Relaxed crystal structures

HfZrRu2H6 (Fm-3m), relaxed in r2SCAN:
{"group": "Fm-3m", "cell": {"a": 7.032}, "sites": [["Hf", "4a", 0, 0, 0], ["Zr", "4b", 0.5, 0.5, 0.5], ["Ru", "8c", 0.25, 0.25, 0.25], ["H", "24d", 0, 0.25, 0.25]]}

MgZrRu2H6 (Fm-3m), relaxed in r2SCAN:
{"group": "Fm-3m", "cell": {"a": 7.013}, "sites": [["Mg", "4a", 0, 0, 0], ["Zr", "4b", 0.5, 0.5, 0.5], ["Ru", "8c", 0.25, 0.25, 0.25], ["H", "24d", 0, 0.25, 0.25]]}
